Relaxed surfaces of AsP5In6 (C222)

Miller indices refer to the conventional cell with roughly a = 5.9 Å, b = 17.8 Å, c = 5.9 Å. A slab's termination, or an adsorbate's site, needn't be the most stable one. Unless it was free, the lattice is the bulk crystal's, which may come from another functional.

A (130) slab (3 As, 18 In and 15 P atoms), relaxed in r2SCAN+rVV10 with the first 12 atoms held:
36
Lattice="5.9186 0 0 0 12.5538 0 0 0 24.8461" pbc="T T F"
In 4.408 0.005 11.433
P 2.959 2.11 11.412
In 4.455 4.184 11.394
P 2.959 6.259 11.376
In 4.408 8.364 11.355
P 2.959 10.461 11.394
P 0 0.004 13.491
In 1.464 2.092 13.486
P 0 4.179 13.481
In 1.51 6.237 13.481
As 0 8.369 13.486
In 1.51 10.5 13.491
P 2.786 2.127 6.991
P 2.809 6.273 7.017
P 2.782 10.43 6.994
In 3.981 0.001 7.6
In 4.061 4.188 7.65
In 4.059 8.364 7.637
In 1.552 2.139 9.241
In 1.511 6.271 9.233
In 1.534 10.42 9.237
As 0.025 0.008 9.296
P 0.034 4.191 9.317
P 0.031 8.355 9.304
P 2.997 2.087 15.543
In 4.486 0.006 15.647
In 4.477 4.178 15.636
P 2.993 6.264 15.569
P 2.997 10.477 15.578
In 4.442 8.368 15.692
In 1.121 2.064 17.226
In 1.095 6.297 17.229
In 1.078 10.466 17.213
P 5.774 8.38 17.886
P 5.769 12.551 17.868
As 5.727 4.173 17.983

A (101) slab (5 As, 30 In and 25 P atoms), relaxed in r2SCAN+rVV10:
60
Lattice="8.37 0 0 0 17.7524 0 0 0 22.7877" pbc="T T F"
As 2.097 8.782 6.893
P 2.104 2.906 6.998
P 6.266 2.926 7.006
P 6.273 8.836 6.978
P 2.114 14.703 6.989
P 6.255 14.691 7.004
In 4.176 4.165 7.646
In 8.348 10.075 7.645
In 8.369 15.91 7.599
In 4.186 15.971 7.643
In 0.008 4.13 7.654
In 4.207 10.085 7.653
In 2.136 1.648 9.237
In 6.234 1.648 9.232
In 2.094 7.534 9.241
In 6.277 7.501 9.167
In 2.092 13.446 9.227
In 6.279 13.439 9.247
As 0 0.13 9.285
P 4.185 0.124 9.3
P 0.007 6.047 9.293
P 4.179 6.047 9.319
P 0.004 11.971 9.305
P 4.181 11.975 9.32
P 2.093 3.074 11.394
P 6.278 3.062 11.394
In 4.193 4.564 11.409
In 8.362 4.564 11.379
As 6.278 8.941 11.394
P 2.093 8.966 11.394
In 0.032 10.489 11.389
In 4.153 10.489 11.399
P 2.093 14.858 11.394
P 6.278 14.867 11.394
In 0.003 16.354 11.421
In 4.183 16.354 11.367
P 0 0.124 13.488
As 4.185 0.13 13.503
P 0.007 6.047 13.469
P 4.178 6.047 13.494
In 2.092 7.534 13.546
P 0.004 11.975 13.468
P 4.181 11.971 13.483
In 6.276 13.439 13.541
In 2.049 1.648 13.55
In 6.321 1.648 13.555
In 6.279 7.501 13.621
In 2.093 13.446 13.561
In 4.177 4.13 15.134
In 0.009 4.165 15.141
In 4.207 10.075 15.142
In 8.349 10.085 15.135
In -0.001 15.971 15.144
In 4.186 15.91 15.189
P 2.081 2.906 15.79
P 6.29 2.926 15.782
P 6.282 8.836 15.81
P 2.071 14.703 15.799
P 6.3 14.691 15.784
As 2.089 8.782 15.895

A (010) slab (4 As, 24 In and 20 P atoms), relaxed in r2SCAN+rVV10:
48
Lattice="5.9183 0 0 0 11.8372 0 0 0 32.0924" pbc="T T F"
As 0.745 0.575 7.07
P 2.439 2.228 7.182
In 4.519 1.375 8.583
In 3.603 8.315 8.773
In 1.471 10.567 8.823
In 1.802 3.878 8.953
P 2.969 5.926 9.935
P 5.883 8.859 10.036
P 5.781 2.929 10.235
P 3.125 11.826 10.276
In 1.426 7.302 11.5
In 1.491 1.448 11.619
In 4.381 4.545 11.604
In 4.528 10.29 11.698
P 2.937 8.782 13.021
P 2.942 2.992 13.062
P 5.897 5.935 13.082
P 0.054 11.812 13.122
In 4.466 1.511 14.504
In 1.423 4.409 14.537
In 1.504 10.27 14.532
In 4.439 7.413 14.565
P 5.908 2.945 16.046
P 0.011 8.863 16.047
As 2.988 11.814 16.025
As 2.93 5.896 16.068
In 1.479 1.495 17.528
In 4.414 4.351 17.561
In 1.452 7.429 17.589
In 4.495 10.328 17.555
P 0.021 0.017 19.011
P 5.864 5.893 18.97
P 2.976 8.911 19.03
P 2.981 2.864 19.072
In 1.39 4.371 20.394
In 4.427 7.367 20.474
In 1.538 10.463 20.489
In 4.493 1.383 20.593
P 2.793 5.907 21.816
P 0.138 8.848 21.858
P 0.035 2.94 22.056
P 2.95 0.007 22.158
In 4.116 9.796 23.139
In 2.316 2.397 23.319
In 4.448 4.648 23.269
In 1.399 7.294 23.509
P 3.479 8.146 24.911
As 5.173 6.493 25.022
